Relaxed surfaces of Sc2Hf2N3 (C2/m)

Miller indices refer to the conventional cell with roughly a = 10.7 Å, b = 3.2 Å, c = 5.6 Å, beta = 100.5°. A slab's termination, or an adsorbate's site, needn't be the most stable one. Unless it was free, the lattice is the bulk crystal's, which may come from another functional.

A (001) slab (4 Hf, 6 N and 4 Sc atoms), relaxed in RPBE:
14
Lattice="3.2317 0 0 1.6159 5.3818 0 0 0 24.5578" pbc="T T F"
Sc 3.232 2.071 7.581
N 1.616 3.407 8.203
Hf 3.232 4.887 8.872
N 3.232 0.991 9.52
Hf 1.616 2.433 10.209
N 3.232 3.933 10.866
Sc 1.616 5.301 11.542
Sc 3.232 3.128 13.016
N 1.616 4.497 13.691
Hf 1.616 0.614 14.348
N 3.232 2.056 15.038
Hf 1.616 3.542 15.685
N 3.232 5.022 16.355
Sc 3.232 0.977 16.977

A (001) slab with H added as an adsorbate (1 H, 12 Hf, 18 N and 12 Sc atoms), relaxed in RPBE with the first 21 atoms held:
43
Lattice="4.8476 5.3818 0 -4.8476 5.3818 0 0 0 24.5578" pbc="T T F"
Sc 0 2.071 6.331
Sc -1.616 7.452 6.331
Sc 1.616 7.452 6.331
N -1.616 3.407 6.953
N 1.616 3.407 6.953
N 0 8.789 6.953
Hf -3.232 4.887 7.622
Hf 0 4.887 7.622
Hf 3.232 4.887 7.622
N 0 0.991 8.27
N -1.616 6.373 8.27
N 1.616 6.373 8.27
Hf -1.616 2.433 8.959
Hf 1.616 2.433 8.959
Hf 0 7.815 8.959
N -3.232 3.933 9.616
N 0 3.933 9.616
N 3.232 3.933 9.616
Sc -1.616 5.301 10.292
Sc 1.616 5.301 10.292
Sc 0 10.683 10.292
Sc 0 3.126 11.764
Sc -1.615 8.511 11.77
Sc 1.615 8.511 11.77
N -1.617 4.495 12.44
N 1.617 4.495 12.44
N 0 9.891 12.425
Hf -3.238 5.986 13.101
Hf 0 5.988 13.085
Hf 3.238 5.986 13.101
N 0 2.055 13.788
N -1.611 7.431 13.793
N 1.611 7.431 13.793
Hf -1.608 3.542 14.43
Hf 1.608 3.542 14.43
Hf 0 8.923 14.43
N -3.241 4.996 15.128
N 0 5.033 15.098
N 3.241 4.996 15.128
Sc 0 0.969 15.725
Sc -1.622 6.353 15.702
Sc 1.622 6.353 15.702
H 0 7.663 16.198

A (001) slab (6 Hf, 9 N and 6 Sc atoms), relaxed in r2SCAN:
21
Lattice="3.1987 0 0 1.5993 5.3288 0 0 0 29.8705" pbc="T T F"
Sc 3.199 2.055 7.569
N 1.599 3.384 8.213
Hf 3.199 4.854 8.847
N 3.199 0.987 9.492
Hf 1.599 2.413 10.185
N 3.199 3.907 10.819
Sc 1.599 5.26 11.502
Sc 3.199 3.101 12.943
N 1.599 4.477 13.603
Hf 1.599 0.591 14.306
N 3.199 2.041 14.935
Hf 1.599 3.49 15.565
N 3.199 4.933 16.268
Sc 3.199 0.98 16.928
Sc 3.199 4.15 18.368
N 3.199 0.175 19.052
Hf 1.599 1.669 19.686
N 3.199 3.095 20.378
Hf 1.599 4.557 21.024
N 1.599 0.698 21.658
Sc 3.199 2.027 22.302

A (101) slab (10 Hf, 15 N and 10 Sc atoms), relaxed in r2SCAN:
35
Lattice="3.1987 0 0 0 12.879 0 0 0 24.0766" pbc="T T F"
N 1.599 8.042 7.529
N 1.599 11.173 7.52
Sc 0 3.412 7.553
N 1.599 4.889 7.564
Sc 0 12.646 7.56
Hf 0 6.518 7.701
Hf 0 9.593 7.72
N 0 3.215 9.74
N 0 0.019 9.758
Hf 1.599 1.624 9.783
Hf 1.599 4.797 9.811
N 0 6.4 9.812
Sc 1.599 11.379 9.791
Sc 1.599 7.928 9.885
N 1.599 1.556 11.986
Sc 0 3.086 12.017
N 1.599 11.262 12.038
Hf 0 12.842 11.958
Sc 0 6.56 12.06
N 1.599 8.09 12.091
Hf 0 9.683 12.118
Sc 1.599 1.718 14.191
N 0 3.246 14.265
Hf 1.599 4.848 14.266
N 0 6.431 14.336
Hf 1.599 8.022 14.293
N 0 9.627 14.318
Sc 1.599 11.146 14.286
Hf 0 0.053 16.357
Hf 0 3.128 16.376
N 1.599 1.603 16.548
N 1.599 4.757 16.512
Sc 0 6.234 16.524
Sc 0 9.879 16.516
N 1.599 11.352 16.556

A (201) slab (8 Hf, 12 N and 8 Sc atoms), relaxed in r2SCAN:
28
Lattice="3.1987 0 0 1.5993 8.355 0 0 0 27.8858" pbc="T T F"
Sc 3.199 0.396 7.572
N 3.199 7.341 7.92
Hf 1.599 5.884 8.528
N 3.199 4.353 8.752
Hf 1.599 2.877 9.145
N 3.199 1.262 9.59
Sc 3.199 8.161 10.027
Sc 3.199 4.788 11.017
N 1.599 3.296 11.32
Hf 3.199 1.78 11.724
N 1.599 0.265 12.214
Hf 1.599 7.103 12.669
N 3.199 5.545 13.09
Sc 1.599 4.06 13.478
Sc 1.599 0.757 14.408
N 1.599 7.628 14.796
Hf 3.199 6.069 15.217
N 1.599 4.552 15.672
Hf 3.199 3.037 16.162
N 1.599 1.521 16.566
Sc 3.199 0.029 16.868
Sc 1.599 5.011 17.859
N 3.199 3.555 18.296
Hf 1.599 1.941 18.741
N 3.199 0.464 19.134
Hf 3.199 7.288 19.357
N 1.599 5.831 19.965
Sc 3.199 4.421 20.314

A (31-1) slab (10 Hf, 15 N and 10 Sc atoms), relaxed in r2SCAN:
35
Lattice="6.3848 0 0 3.1293 6.389 0 0 0 24.2448" pbc="T T F"
Sc 1.509 1.682 7.501
N 6.302 3.19 7.53
N 0.021 0.014 7.551
N 3.197 3.185 7.576
Hf 4.833 1.638 7.719
Sc 7.985 4.728 7.654
Hf 4.665 4.768 7.685
N 4.784 1.591 9.843
Sc 6.346 3.253 9.798
N 4.723 4.796 9.817
Hf 9.486 6.358 9.844
Hf 3.194 3.191 9.88
N 7.97 4.769 9.877
Sc 6.386 6.294 9.931
Sc 4.716 4.834 12.017
Hf 4.75 1.562 12.095
N 3.18 3.171 12.122
N 3.124 6.372 12.101
N 6.365 6.359 12.144
Sc 1.644 1.509 12.228
Hf 7.994 4.781 12.15
Sc 6.358 0.049 14.314
N 1.637 1.547 14.428
N 4.774 1.574 14.368
Sc 6.399 3.089 14.447
Hf 3.165 3.152 14.365
N 7.96 4.751 14.402
Hf 6.387 6.373 14.401
Hf 7.911 4.704 16.526
Hf 1.695 1.574 16.56
Sc 4.759 1.615 16.591
N 3.162 3.157 16.669
N 6.443 3.152 16.715
Sc 4.851 4.661 16.744
N 6.339 6.329 16.694
